Relaxed point defects in AlIn7As8 (C2)

Each is one defect in a periodic cell, named by the atoms that it adds and removes. Nearby atoms may have rearranged, and its site needn't be the most stable one. Unless it was free, the lattice is the bulk crystal's, which may come from another functional.

One As vacancy (Al3As23In21, charge -3), relaxed in r2SCAN+rVV10:
47
Lattice="6.7339 9.0403 -0.0011 6.7339 -9.0403 -0.0011 5.3896 0 -10.7824" pbc="T T T"
Al 12.149 3.005 -10.756
Al 12.108 -3.101 -10.727
As 16.933 1.366 -10.247
As 10.19 -1.641 -10.138
As 10.231 4.447 -10.121
In 14.858 -0.081 -9.494
In 8.073 3.045 -9.466
In 8.038 -3.001 -9.367
As 12.848 1.578 -8.877
As 12.678 -4.558 -8.805
As 6.069 -1.291 -8.758
In 10.846 -0.003 -8.153
In 10.783 6.152 -8.129
In 10.903 -6.592 -7.853
As 8.891 -4.644 -7.463
As 8.821 1.512 -7.471
As 15.536 -1.357 -7.295
In 13.508 -3.034 -6.776
In 13.473 3.066 -6.757
In 6.419 0.618 -6.662
As 11.452 -1.513 -6.064
As 11.46 4.615 -6.065
In 9.768 -8.395 -5.494
In 9.378 -3.055 -5.403
In 9.423 3.06 -5.444
As 7.371 -1.354 -4.859
As 14.081 1.543 -4.713
As 7.251 4.379 -4.735
In 5.302 2.382 -4.29
In 5.403 -2.88 -4.016
In 12.093 0.007 -4.003
As 3.304 -1.371 -3.516
As 10.221 -4.666 -3.446
As 10.036 1.52 -3.362
In 8.075 5.995 -2.78
In 8.058 -5.987 -2.68
In 8.017 -0.065 -2.638
As 6.061 -4.407 -1.926
As 12.837 -1.476 -1.938
As 6.082 1.552 -1.825
In 10.823 -3.118 -1.392
In 4.027 -0.055 -1.336
In 10.761 3.032 -1.331
As 8.668 -1.724 -0.643
As 1.915 1.418 -0.649
As 8.644 4.481 -0.638
Al 6.745 8.992 -0.016

One As vacancy (Al3As23In21, charge +1), relaxed in r2SCAN+rVV10:
47
Lattice="6.7339 9.0403 -0.0011 6.7339 -9.0403 -0.0011 5.3896 0 -10.7824" pbc="T T T"
Al 12.109 -3.047 -10.768
Al 5.415 -0.023 -10.771
As 10.2 4.401 -10.168
As 10.212 -1.605 -10.144
As 16.964 1.385 -10.088
In 14.797 -0.029 -9.495
In 8.084 2.996 -9.466
In 8.097 -2.991 -9.441
As 12.745 1.571 -8.95
As 12.823 -4.437 -8.823
As 6.026 -1.413 -8.828
In 10.799 5.999 -8.152
In 10.752 0.014 -8.126
In 10.888 -6.087 -8.05
As 8.808 -4.568 -7.428
As 15.578 -1.441 -7.423
As 8.67 1.507 -7.384
In 13.45 3 -6.833
In 13.505 -2.947 -6.742
In 6.468 0.164 -6.701
As 11.458 -1.447 -6.056
As 11.46 4.524 -6.063
In 9.392 -2.961 -5.43
In 2.934 0.135 -5.431
In 9.43 3.01 -5.362
As 14.222 1.533 -4.787
As 7.33 4.478 -4.751
As 7.336 -1.429 -4.736
In 5.286 2.841 -4.254
In 5.405 -3.03 -3.994
In 12.192 0.018 -4.006
As 10.096 -4.552 -3.441
As 3.37 -1.501 -3.384
As 10.132 1.512 -3.3
In 8.055 -6.031 -2.676
In 8.018 6.022 -2.693
In 8.071 -0.018 -2.636
As 6.046 1.574 -2.013
As 6.086 -4.458 -1.891
As 12.805 -1.438 -1.897
In 10.812 -3.072 -1.356
In 4.05 -0.019 -1.315
In 10.788 3.038 -1.25
As 8.671 -1.679 -0.648
As 1.925 1.408 -0.648
As 8.652 4.467 -0.637
Al 6.727 3.022 -0.079

One As vacancy (Al3As23In21, charge -1), relaxed in r2SCAN+rVV10:
47
Lattice="6.7339 9.0403 -0.0011 6.7339 -9.0403 -0.0011 5.3896 0 -10.7824" pbc="T T T"
Al 12.069 -3.159 -10.702
Al 5.386 0.015 -10.734
As 10.194 -1.616 -10.178
As 16.889 1.388 -10.165
As 10.208 4.41 -10.125
In 14.801 -0.109 -9.554
In 7.998 -2.87 -9.39
In 8.032 3.021 -9.436
As 12.817 1.575 -8.942
As 12.583 -4.664 -8.737
As 6.009 -1.202 -8.657
In 10.817 0.003 -8.165
In 10.791 6.107 -8.15
In 10.567 -6.435 -7.818
As 8.733 -4.526 -7.467
As 15.452 -1.493 -7.437
As 8.785 1.514 -7.422
In 13.428 -3.065 -6.793
In 13.41 3.04 -6.791
In 6.597 0.41 -6.381
As 11.453 -1.48 -6.061
As 11.455 4.609 -6.064
In 9.59 -8.582 -5.798
In 9.471 -3.102 -5.388
In 9.468 3.047 -5.402
As 14.109 1.533 -4.759
As 7.469 -1.502 -4.713
As 7.409 4.53 -4.719
In 5.636 2.557 -4.374
In 5.398 -2.924 -3.995
In 12.114 0.014 -3.982
As 3.394 -1.251 -3.598
As 10.306 -4.783 -3.507
As 10.057 1.514 -3.305
In 8.133 6.17 -2.761
In 8.09 -6.018 -2.708
In 8.074 -0.109 -2.572
As 6.072 -4.451 -1.923
As 12.818 -1.44 -1.879
As 6.13 1.562 -1.924
In 10.859 -3.18 -1.425
In 4.059 0.012 -1.368
In 10.745 3.068 -1.28
As 8.672 -1.833 -0.638
As 1.919 1.42 -0.646
As 8.645 4.58 -0.648
Al 6.763 3.052 -0.038

One As vacancy (Al3As23In21, charge +2, atomic moments summing to 0.4 μB), relaxed in r2SCAN+rVV10:
47
Lattice="6.7339 9.0403 -0.0011 6.7339 -9.0403 -0.0011 5.3896 0 -10.7824" pbc="T T T"
As 10.205 4.412 -10.174
As 10.209 -1.611 -10.146
As 16.949 1.374 -10.13
In 8.087 -3.013 -9.483
In 14.779 0.005 -9.507
In 8.088 3.01 -9.501
As 12.834 -4.413 -8.882
As 6.017 -1.451 -8.89
As 12.757 1.577 -8.92
In 10.799 -5.928 -8.277
In 10.786 -0.001 -8.147
In 10.806 5.972 -8.146
As 15.537 -1.492 -7.489
As 8.772 -4.53 -7.424
As 8.752 1.547 -7.433
In 13.459 -2.96 -6.779
In 6.8 -0.052 -6.83
In 13.449 2.999 -6.834
As 11.459 -1.443 -6.059
As 11.463 4.518 -6.068
In 9.428 -2.963 -5.422
In 9.449 2.999 -5.362
In 15.991 -0.15 -5.322
As 7.406 4.541 -4.767
As 7.367 -1.457 -4.709
As 14.145 1.571 -4.743
In 5.415 -3.056 -4.017
In 12.15 0.01 -3.993
In 5.414 3.102 -3.935
As 10.054 -4.507 -3.387
As 3.396 -1.54 -3.32
As 10.116 1.515 -3.316
In 8.052 -6.036 -2.628
In 8.083 0.001 -2.641
In 8.041 6.009 -2.645
As 6.084 -4.448 -1.896
As 12.813 -1.438 -1.907
As 6.07 1.556 -1.937
In 10.798 -3.023 -1.325
In 4.044 -0.005 -1.289
In 10.792 3.029 -1.286
As 8.663 -1.628 -0.653
As 1.921 1.399 -0.638
As 8.652 4.42 -0.635
Al 6.732 -3.013 -0.017
Al 6.728 3.011 -0.033
Al 6.752 9.02 -0.014

One As vacancy (Al3As23In21, charge -2, atomic moments summing to 0.6 μB), relaxed in r2SCAN+rVV10:
47
Lattice="6.7339 9.0403 -0.0011 6.7339 -9.0403 -0.0011 5.3896 0 -10.7824" pbc="T T T"
Al 12.127 9.021 -10.769
Al 12.088 -3.125 -10.714
As 10.19 -1.628 -10.153
As 16.912 1.374 -10.206
As 10.217 4.429 -10.123
In 14.828 -0.094 -9.515
In 8.054 3.029 -9.454
In 8.019 -2.942 -9.376
As 12.83 1.579 -8.911
As 12.642 -4.604 -8.773
As 6.035 -1.254 -8.714
In 10.831 0.001 -8.154
In 10.775 6.132 -8.135
In 10.758 -6.512 -7.837
As 8.822 -4.596 -7.47
As 8.802 1.514 -7.446
As 15.499 -1.406 -7.345
In 13.477 -3.046 -6.78
In 13.44 3.056 -6.776
In 6.489 0.521 -6.534
As 11.452 -1.501 -6.062
As 11.455 4.614 -6.063
In 9.714 -8.462 -5.632
In 9.422 -3.081 -5.397
In 9.441 3.055 -5.42
As 7.422 -1.42 -4.801
As 14.097 1.538 -4.738
As 7.315 4.441 -4.721
In 5.442 2.455 -4.346
In 5.408 -2.898 -4.008
In 12.106 0.01 -3.996
As 10.256 -4.726 -3.473
As 3.351 -1.313 -3.55
As 10.048 1.515 -3.332
In 8.102 6.077 -2.774
In 8.068 -6.005 -2.694
In 8.049 -0.091 -2.609
As 6.066 -4.425 -1.923
As 12.828 -1.458 -1.911
As 6.105 1.552 -1.879
In 10.842 -3.148 -1.409
In 4.044 -0.024 -1.347
In 10.753 3.052 -1.306
As 8.673 -1.778 -0.638
As 1.916 1.417 -0.649
As 8.643 4.528 -0.643
Al 6.759 3.029 -0.009

One As vacancy (Al3As23In21, charge -4, atomic moments summing to 0.6 μB), relaxed in r2SCAN+rVV10:
47
Lattice="6.7339 9.0403 -0.0011 6.7339 -9.0403 -0.0011 5.3896 0 -10.7824" pbc="T T T"
Al 12.121 -3.071 -10.751
Al 12.145 2.979 -10.763
As 16.952 1.397 -10.179
As 10.195 -1.632 -10.136
As 10.225 4.42 -10.124
In 14.863 -0.06 -9.479
In 8.065 3.022 -9.451
In 8.026 -3.004 -9.396
As 12.691 -4.529 -8.852
As 12.832 1.576 -8.859
As 6.06 -1.315 -8.799
In 10.809 0.009 -8.129
In 10.784 6.131 -8.147
In 10.938 -6.487 -7.756
As 8.866 -4.597 -7.464
As 8.731 1.467 -7.437
As 15.523 -1.402 -7.318
In 13.506 -3.046 -6.803
In 13.489 3.061 -6.739
In 6.272 0.526 -6.629
As 11.45 -1.526 -6.066
As 11.46 4.604 -6.066
In 9.91 -8.491 -5.549
In 9.407 3.058 -5.456
In 9.369 -3.055 -5.373
As 7.373 -1.38 -4.839
As 14.172 1.497 -4.741
As 7.281 4.43 -4.722
In 5.279 2.482 -4.385
In 5.399 -2.897 -4.001
In 12.127 0.02 -4.036
As 3.312 -1.386 -3.478
As 10.21 -4.637 -3.409
As 10.055 1.518 -3.379
In 8.065 -6.007 -2.692
In 8.008 -0.032 -2.654
In 8.093 6.004 -2.743
As 6.064 -4.429 -1.923
As 12.827 -1.461 -1.945
As 6.07 1.595 -1.874
In 10.807 -3.091 -1.368
In 4.054 -0.036 -1.335
In 10.774 2.997 -1.315
As 8.664 -1.667 -0.649
As 1.914 1.407 -0.648
As 8.649 4.44 -0.638
Al 6.723 8.999 -0.021

One Al vacancy (Al2As24In21, charge -3), loosely relaxed in r2SCAN+rVV10:
47
Lattice="6.7339 9.0403 -0.0011 6.7339 -9.0403 -0.0011 5.3896 0 -10.7824" pbc="T T T"
As 10.179 -1.619 -10.168
As 17.151 1.235 -10.247
As 10.21 4.449 -10.141
In 8.079 2.967 -9.605
In 14.904 0.087 -9.514
In 7.962 -2.947 -9.423
As 5.976 -1.252 -9.11
As 12.777 -4.474 -8.897
As 12.78 1.579 -8.889
In 10.755 -6.12 -8.254
In 10.782 -0.01 -8.157
In 10.925 6.106 -8.158
As 8.774 -4.532 -7.459
As 15.511 -1.501 -7.466
As 8.743 1.515 -7.46
In 6.698 -0.088 -6.88
In 13.463 -3.018 -6.817
In 13.457 3.014 -6.766
As 11.458 -1.482 -6.059
As 4.736 1.523 -6.082
As 11.445 4.555 -6.056
In 9.426 -3.039 -5.393
In 9.428 2.985 -5.394
In 9.428 9.038 -5.392
As 7.395 -1.48 -4.728
As 14.118 1.52 -4.701
As 7.412 4.553 -4.73
In 5.391 -3.017 -3.969
In 5.398 3.016 -4.019
In 12.157 -0.093 -3.908
As 10.079 -4.532 -3.327
As 3.343 -1.5 -3.317
As 10.116 1.517 -3.325
In 8.076 -0.008 -2.631
In 7.934 6.102 -2.626
In 8.101 -6.119 -2.531
As 6.08 -4.473 -1.888
As 6.078 1.581 -1.897
As 12.877 -1.258 -1.678
In 10.894 -2.95 -1.362
In 3.956 0.089 -1.271
In 10.783 2.965 -1.178
As 8.678 -1.617 -0.618
As 8.65 4.449 -0.641
As 1.711 1.24 -0.536
Al 6.735 -3.023 -0.002
Al 6.735 3.036 -0.001

One In vacancy (Al3As24In20, charge -3), loosely relaxed in r2SCAN+rVV10:
47
Lattice="6.7339 9.0403 -0.0011 6.7339 -9.0403 -0.0011 5.3896 0 -10.7824" pbc="T T T"
As 10.191 -1.619 -10.188
As 16.937 1.404 -10.121
As 10.212 4.431 -10.129
In 8.054 -3.024 -9.462
In 8.065 3.007 -9.501
In 14.848 -0.095 -9.353
As 12.771 -4.454 -8.853
As 6.03 -1.425 -8.863
As 12.797 1.582 -8.874
In 10.798 -0.009 -8.152
In 10.681 6.107 -8.092
In 10.847 -6.117 -7.995
As 8.76 -4.539 -7.439
As 8.737 1.505 -7.437
As 15.608 -1.269 -7.132
In 13.592 -2.917 -6.83
In 6.594 0.103 -6.737
In 13.484 2.937 -6.655
As 11.474 -1.484 -6.064
As 11.481 4.558 -6.058
As 4.392 1.292 -5.945
In 9.424 -3.01 -5.394
In 9.426 3.051 -5.395
As 14.46 1.288 -4.85
As 7.375 -1.48 -4.733
As 7.371 4.557 -4.731
In 12.258 0.097 -4.061
In 5.366 2.939 -4.139
In 5.258 -2.911 -3.966
As 3.239 -1.263 -3.666
As 10.089 -4.541 -3.352
As 10.117 1.503 -3.355
In 8.002 -6.119 -2.799
In 8.173 6.11 -2.7
In 8.054 -0.008 -2.644
As 6.078 -4.452 -1.945
As 12.819 -1.426 -1.932
As 6.054 1.581 -1.922
In 4.002 -0.092 -1.444
In 10.798 -3.025 -1.33
In 10.788 3.007 -1.292
As 1.914 1.405 -0.669
As 8.64 4.431 -0.665
As 8.658 -1.62 -0.608
Al 6.731 -3.067 -0.008
Al 6.731 2.987 -0.007
Al 6.731 9.027 -0.006

One interstitial As atom (Al3As25In21, charge -1), loosely relaxed in r2SCAN+rVV10:
49
Lattice="6.7339 9.0403 -0.0011 6.7339 -9.0403 -0.0011 5.3896 0 -10.7824" pbc="T T T"
Al 12.119 -3.02 -10.693
Al 12.056 3.05 -10.659
As 10.197 -1.603 -10.102
As 16.922 1.366 -10.11
In 8.041 -2.998 -9.51
In 7.99 2.976 -9.46
In 14.84 -0.075 -9.39
As 6.101 -1.336 -8.854
As 12.849 1.499 -8.861
As 10.591 3.946 -8.866
As 12.78 -4.431 -8.799
In 10.808 -6.059 -8.107
In 10.813 0.008 -8.101
In 10.932 6.238 -7.886
As 8.728 -4.552 -7.529
As 8.736 1.479 -7.379
As 15.507 -1.486 -7.313
In 13.431 3.005 -6.777
In 13.473 -3.019 -6.697
In 6.728 0.003 -6.666
As 11.453 -1.482 -6.035
As 4.718 1.54 -5.991
As 11.552 4.596 -5.85
In 9.385 -3.029 -5.533
In 9.475 3.053 -5.404
In 2.684 0.04 -5.29
As 7.389 -1.558 -4.683
As 14.135 1.582 -4.68
As 7.397 4.51 -4.677
In 12.139 0.041 -4.003
In 5.365 3.026 -3.902
In 5.434 -3.039 -3.771
As 10.011 -4.467 -3.478
As 3.361 -1.504 -3.27
As 10.087 1.513 -3.337
In 8.046 -0.011 -2.678
In 8.079 -6.016 -2.577
In 8.033 6.023 -2.634
As 12.783 -1.422 -1.925
As 6.136 1.552 -1.854
As 6.071 -4.509 -1.725
In 10.649 -2.836 -1.47
In 4.067 0.025 -1.259
In 10.709 2.972 -1.252
As 8.583 -1.555 -0.605
As 1.853 1.324 -0.618
As 8.58 4.423 -0.62
As 4.363 3.921 -0.474
Al 13.415 -0.046 -0.014

One interstitial As atom (Al3As25In21, charge -3), loosely relaxed in r2SCAN+rVV10:
49
Lattice="6.7339 9.0403 -0.0011 6.7339 -9.0403 -0.0011 5.3896 0 -10.7824" pbc="T T T"
Al 12.09 -2.929 -10.743
Al 12.092 8.986 -10.717
As 10.175 4.414 -10.341
As 10.216 -1.499 -10.092
As 16.897 1.394 -10.137
In 8.117 -3.017 -9.526
In 14.676 0.122 -9.347
In 8.137 3.069 -9.333
As 12.615 1.953 -9.234
As 12.806 -4.362 -8.876
As 6.057 -1.539 -8.869
In 10.821 -5.972 -8.211
In 11.126 5.525 -8.158
In 11.007 0.157 -8.105
As 9.22 7.134 -7.705
As 8.727 -4.564 -7.468
As 8.812 1.517 -7.337
In 13.601 -2.799 -6.855
As 13.754 0.14 -6.899
In 6.713 0.007 -6.821
In 13.664 2.724 -6.645
As 4.65 1.519 -6.175
As 11.337 -1.564 -5.994
As 11.627 4.253 -5.952
In 16.106 -0.159 -5.642
In 9.343 -3.101 -5.359
In 9.37 3.043 -5.292
As 7.334 -1.518 -4.756
As 7.321 4.613 -4.786
As 7.741 -7.368 -4.254
In 5.244 3.092 -4.164
In 12.332 0.128 -4.121
In 5.353 -3.065 -4.011
As 3.337 -1.486 -3.44
As 10.132 1.467 -3.347
As 10.029 -4.451 -3.214
In 8.041 -0.016 -2.712
In 8.03 6.086 -2.712
In 8.057 -5.926 -2.213
As 5.988 1.554 -2.195
As 12.812 -1.343 -1.924
As 5.997 -4.363 -1.793
In 10.737 -2.816 -1.275
In 4.007 0.002 -1.347
In 10.741 2.992 -1.304
As 8.618 4.466 -0.745
As 8.576 -1.475 -0.595
As 1.947 1.359 -0.361
Al 6.597 3.058 -0.412

One interstitial As atom (Al3As25In21, charge +2, atomic moments summing to 0.5 μB), loosely relaxed in r2SCAN+rVV10:
49
Lattice="6.7339 9.0403 -0.0011 6.7339 -9.0403 -0.0011 5.3896 0 -10.7824" pbc="T T T"
Al 12.122 -3.019 -10.752
As 10.19 -1.632 -10.155
As 16.961 1.413 -10.155
As 10.16 4.338 -10.208
In 14.777 0.106 -9.618
In 8.061 -3.026 -9.494
In 8.029 2.981 -9.458
As 12.769 -4.452 -8.885
As 6.056 -1.433 -8.894
As 12.716 1.555 -8.887
In 10.847 5.975 -8.313
In 10.801 -6.025 -8.153
In 10.755 -0.043 -8.13
As 8.788 -4.499 -7.461
As 15.44 -1.468 -7.491
As 8.723 1.465 -7.449
In 13.567 2.964 -6.86
In 13.377 -3.025 -6.796
In 6.683 -0.033 -6.769
As 11.418 -1.492 -6.054
As 4.754 1.577 -6.067
As 11.477 4.473 -6.04
As 9.832 6.378 -5.54
In 9.391 -8.804 -5.381
In 9.425 -3.049 -5.38
In 9.397 2.908 -5.387
As 7.431 -1.479 -4.725
As 14.024 1.584 -4.693
As 7.424 4.553 -4.73
In 12.091 -0.042 -3.995
In 5.415 3.037 -3.989
In 5.555 -3.028 -3.875
As 10.089 -4.536 -3.344
As 3.344 -1.477 -3.277
As 10.089 1.484 -3.318
In 8.074 -6.03 -2.625
In 8.069 -0.03 -2.629
In 8.012 5.993 -2.582
As 12.784 -1.45 -1.898
As 6.115 1.578 -1.922
As 6.102 -4.486 -1.823
In 10.774 -3.034 -1.32
In 10.776 3.001 -1.309
In 4.094 0.109 -1.186
As 8.652 -1.642 -0.628
As 1.883 1.389 -0.632
As 8.652 4.386 -0.615
Al 6.735 2.98 -0.015
Al 6.714 9 -0.014

One interstitial As atom (Al3As25In21, charge -2, atomic moments summing to 0.6 μB), loosely relaxed in r2SCAN+rVV10:
49
Lattice="6.7339 9.0403 -0.0011 6.7339 -9.0403 -0.0011 5.3896 0 -10.7824" pbc="T T T"
Al 12.085 -2.93 -10.735
Al 12.093 8.994 -10.733
As 10.128 4.45 -10.292
As 10.201 -1.509 -10.1
As 16.919 1.414 -10.141
In 8.112 -3.015 -9.514
In 14.751 0.072 -9.419
In 8.1 3.035 -9.377
As 12.636 1.851 -9.201
As 12.798 -4.38 -8.884
As 6.065 -1.507 -8.871
In 10.813 -5.971 -8.185
In 11.15 5.575 -8.152
In 10.949 0.112 -8.115
As 9.195 7.155 -7.639
As 8.748 -4.526 -7.45
As 8.801 1.521 -7.364
As 13.909 0.061 -6.957
In 13.6 -2.883 -6.842
In 6.723 0.007 -6.807
In 13.664 2.738 -6.786
As 4.685 1.535 -6.146
As 11.394 -1.538 -6.014
As 11.641 4.269 -5.964
In 9.447 8.912 -5.569
In 9.366 -3.046 -5.346
In 9.389 3.046 -5.323
As 7.337 4.589 -4.758
As 7.338 -1.493 -4.736
As 14.368 1.662 -4.369
In 12.271 0.098 -4.073
In 5.272 3.075 -4.109
In 5.358 -3.048 -4.019
As 3.341 -1.487 -3.4
As 10.112 1.486 -3.345
As 10.015 -4.478 -3.245
In 8.026 0.017 -2.691
In 8.03 6.074 -2.695
In 7.979 -5.918 -2.314
As 6 1.589 -2.094
As 12.802 -1.371 -1.915
As 5.968 -4.339 -1.794
In 10.722 -2.852 -1.309
In 4.014 0.018 -1.329
In 10.73 3.003 -1.303
As 8.609 4.465 -0.709
As 8.579 -1.502 -0.62
As 1.917 1.378 -0.454
Al 6.577 3.116 -0.301

One interstitial In atom (Al3As24In22, charge +3), relaxed in r2SCAN+rVV10:
49
Lattice="6.7339 9.0403 -0.0011 6.7339 -9.0403 -0.0011 5.3896 0 -10.7824" pbc="T T T"
As 10.208 -1.636 -10.151
As 10.187 4.377 -10.183
As 16.964 1.402 -10.12
In 14.766 0.093 -9.616
In 8.072 -3.011 -9.498
In 8.063 2.994 -9.503
As 12.773 -4.48 -8.937
As 6.086 -1.411 -8.902
As 12.735 1.569 -8.886
In 10.886 6.009 -8.285
In 10.785 -5.998 -8.144
In 10.779 -0.034 -8.144
As 8.772 -4.477 -7.453
As 15.512 -1.472 -7.474
As 8.747 1.481 -7.493
In 13.319 -3.006 -6.884
In 13.582 2.946 -6.851
In 6.733 -0.017 -6.788
As 11.426 -1.461 -6.052
As 4.785 1.578 -6.091
As 11.491 4.52 -6.053
In 9.43 -8.833 -5.392
In 9.431 -3.02 -5.394
In 9.43 2.828 -5.394
In 9.43 6.055 -5.392
As 7.437 -1.458 -4.736
As 14.076 1.581 -4.697
As 7.369 4.518 -4.737
In 12.13 -0.017 -4.003
In 5.544 -3.004 -3.911
In 5.276 2.944 -3.937
As 10.088 -4.476 -3.333
As 3.347 -1.471 -3.311
As 10.116 1.48 -3.295
In 8.074 -5.996 -2.643
In 8.084 -0.031 -2.645
In 7.974 6.006 -2.502
As 6.085 -4.478 -1.855
As 12.775 -1.411 -1.888
As 6.127 1.571 -1.902
In 10.79 -3.009 -1.289
In 10.8 2.992 -1.284
In 4.099 0.093 -1.17
As 1.901 1.404 -0.668
As 8.654 -1.632 -0.637
As 8.675 4.375 -0.604
Al 6.737 -3.02 -0.005
Al 6.737 3.005 -0.003
Al 6.739 9.028 -0.004

One interstitial In atom (Al3As24In22, charge +1), relaxed in r2SCAN+rVV10:
49
Lattice="6.7339 9.0403 -0.0011 6.7339 -9.0403 -0.0011 5.3896 0 -10.7824" pbc="T T T"
As 10.231 -1.61 -10.165
As 16.976 1.403 -10.106
As 10.213 4.426 -10.148
In 7.986 2.853 -9.727
In 8.136 -3.033 -9.499
In 14.826 0.007 -9.502
As 12.755 -4.465 -8.899
As 6.242 -1.29 -8.941
As 12.786 1.568 -8.922
In 10.781 0.033 -8.19
In 11.042 6.216 -8.197
In 10.802 -6.043 -8.091
In 8.782 4.514 -7.451
As 8.761 -4.518 -7.439
As 15.507 -1.475 -7.445
As 8.776 1.545 -7.434
In 13.447 3.002 -6.838
In 13.248 -2.836 -6.748
In 6.754 0.048 -6.735
As 11.469 4.536 -6.057
As 11.287 -1.352 -6.015
As 4.721 1.523 -6.029
In 9.415 -9.023 -5.378
In 9.375 -3.029 -5.38
In 9.517 2.864 -5.125
As 14.097 1.536 -4.774
As 7.378 -1.481 -4.712
As 7.403 4.559 -4.732
In 5.395 -3.025 -4.007
In 5.409 3.017 -3.998
In 12.166 -0.007 -3.949
As 10.102 -4.516 -3.361
As 3.351 -1.535 -3.376
As 10.119 1.386 -3.122
In 8.029 -5.99 -2.745
In 7.999 -0.067 -2.59
In 8.064 6.011 -2.631
As 6.074 -4.442 -1.906
As 12.805 -1.476 -1.889
As 6.073 1.588 -1.903
In 4.1 -0.059 -1.367
In 10.767 -3.03 -1.319
In 10.814 3.038 -1.215
As 1.895 1.301 -0.865
As 8.653 -1.645 -0.605
As 8.656 4.417 -0.628
Al 13.456 -0.003 -0.056
Al 6.734 -3.045 -0.002
Al 6.738 3.004 -0.011

One interstitial In atom (Al3As24In22, charge +2, atomic moments summing to 0.6 μB), relaxed in r2SCAN+rVV10:
49
Lattice="6.7339 9.0403 -0.0011 6.7339 -9.0403 -0.0011 5.3896 0 -10.7824" pbc="T T T"
Al 12.135 2.995 -10.781
As 10.237 -1.609 -10.154
As 16.969 1.395 -10.102
As 10.209 4.426 -10.121
In 7.979 2.859 -9.738
In 8.141 -3.042 -9.509
In 14.829 -0.018 -9.506
As 12.778 -4.458 -8.877
As 6.26 -1.281 -8.937
As 12.804 1.561 -8.917
In 10.79 0.054 -8.197
In 11.074 6.22 -8.207
In 10.799 -6.048 -8.092
As 8.758 -4.52 -7.444
As 15.507 -1.534 -7.447
As 8.773 1.59 -7.433
In 8.791 4.521 -7.441
In 13.446 2.998 -6.84
In 13.209 -2.825 -6.738
In 6.741 0.069 -6.727
As 11.446 4.539 -6.067
As 11.264 -1.337 -6.012
As 4.698 1.515 -6.036
In 9.367 -3.041 -5.378
In 9.412 9.028 -5.376
In 9.519 2.857 -5.107
As 14.106 1.529 -4.781
As 7.402 4.552 -4.765
As 7.375 -1.479 -4.723
In 5.383 -3.006 -3.997
In 5.396 3.004 -4.013
In 12.18 -0.009 -3.947
As 10.11 -4.514 -3.355
As 3.348 -1.524 -3.358
As 10.13 1.383 -3.121
In 8.038 -5.992 -2.749
In 7.99 -0.057 -2.608
In 8.072 6.008 -2.646
As 6.079 -4.446 -1.906
As 12.811 -1.491 -1.891
As 6.074 1.602 -1.904
In 10.762 -3.025 -1.312
In 4.112 -0.05 -1.349
In 10.811 3.04 -1.212
As 1.891 1.3 -0.859
As 8.654 -1.634 -0.624
As 8.647 4.416 -0.639
Al 13.447 -0.009 -0.055
Al 6.749 -3.033 -0.007

In in place of one As atom (Al3As23In22, charge -2), relaxed in r2SCAN+rVV10:
48
Lattice="6.7339 9.0403 -0.0011 6.7339 -9.0403 -0.0011 5.3896 0 -10.7824" pbc="T T T"
Al 12.154 2.984 -10.705
As 10.215 -1.613 -10.151
As 16.924 1.416 -10.244
As 10.219 4.408 -10.13
In 8.052 -3.005 -9.52
In 14.848 0.003 -9.463
In 8.07 3.003 -9.48
As 12.766 -4.433 -8.983
As 6.049 -1.435 -8.95
As 12.838 1.585 -8.818
In 10.788 -6.017 -8.202
In 10.853 -0.013 -8.141
In 10.804 6.052 -8.146
As 8.751 -4.466 -7.486
As 8.807 1.472 -7.48
As 15.444 -1.561 -7.444
In 13.425 -3.084 -6.824
In 6.726 -0.021 -6.804
In 13.498 3.046 -6.733
As 11.454 -1.523 -6.066
As 11.463 4.568 -6.067
In 4.722 1.582 -6.047
In 9.404 3.044 -5.463
In 9.455 -3.089 -5.358
In 9.424 9.009 -5.402
As 7.45 -1.535 -4.747
As 14.101 1.501 -4.701
As 7.425 4.589 -4.696
In 5.397 -2.98 -4.005
In 12.085 0.003 -4.023
In 5.454 3.007 -3.918
As 10.038 1.52 -3.422
As 10.137 -4.51 -3.261
As 3.344 -1.509 -3.303
In 8.075 -6.031 -2.662
In 8.023 0.003 -2.687
In 8.074 6.024 -2.616
As 6.077 -4.45 -1.928
As 12.801 -1.433 -1.927
As 6.108 1.586 -1.794
In 10.771 2.994 -1.388
In 10.77 -2.983 -1.258
In 4.065 0.008 -1.302
As 8.648 -1.549 -0.648
As 1.916 1.399 -0.645
As 8.657 4.378 -0.641
Al 6.75 -2.993 -0.056
Al 13.45 -0.004 -0.039

In in place of one As atom (Al3As23In22, charge -1, atomic moments summing to 0.6 μB), relaxed in r2SCAN+rVV10:
48
Lattice="6.7339 9.0403 -0.0011 6.7339 -9.0403 -0.0011 5.3896 0 -10.7824" pbc="T T T"
Al 12.161 3.003 -10.694
As 16.912 1.391 -10.301
As 10.208 -1.627 -10.141
As 10.229 4.429 -10.126
In 8.043 -2.995 -9.482
In 14.847 -0.016 -9.484
In 8.08 3.025 -9.5
As 12.765 -4.443 -8.956
As 6.044 -1.397 -8.903
As 12.86 1.585 -8.832
In 10.782 -6.078 -8.277
In 10.888 -0.023 -8.159
In 10.795 6.076 -8.131
As 8.776 -4.508 -7.484
As 8.884 1.516 -7.515
As 15.456 -1.514 -7.416
In 13.427 -3.067 -6.812
In 6.849 0.053 -6.812
In 13.486 3.049 -6.747
As 11.457 -1.508 -6.061
In 4.715 1.56 -6.06
As 11.464 4.579 -6.074
In 9.427 3.04 -5.458
In 9.461 -3.082 -5.387
In 16.05 0.044 -5.346
As 7.451 -1.509 -4.755
As 14.019 1.545 -4.673
As 7.391 4.527 -4.724
In 5.399 -2.963 -4.027
In 12.051 -0.007 -3.992
In 5.472 2.927 -3.834
As 10.02 1.528 -3.404
As 10.143 -4.546 -3.31
As 3.333 -1.504 -3.334
In 8.039 -0.022 -2.662
In 8.058 6.004 -2.656
In 8.058 -6.011 -2.648
As 6.066 -4.426 -1.937
As 12.812 -1.45 -1.925
As 6.114 1.534 -1.74
In 10.756 3.032 -1.395
In 10.792 -3.019 -1.289
In 4.034 -0.023 -1.291
As 8.663 -1.606 -0.648
As 1.915 1.409 -0.648
As 8.646 4.413 -0.638
Al 6.738 -3.01 -0.044
Al 13.466 -0.011 -0.042
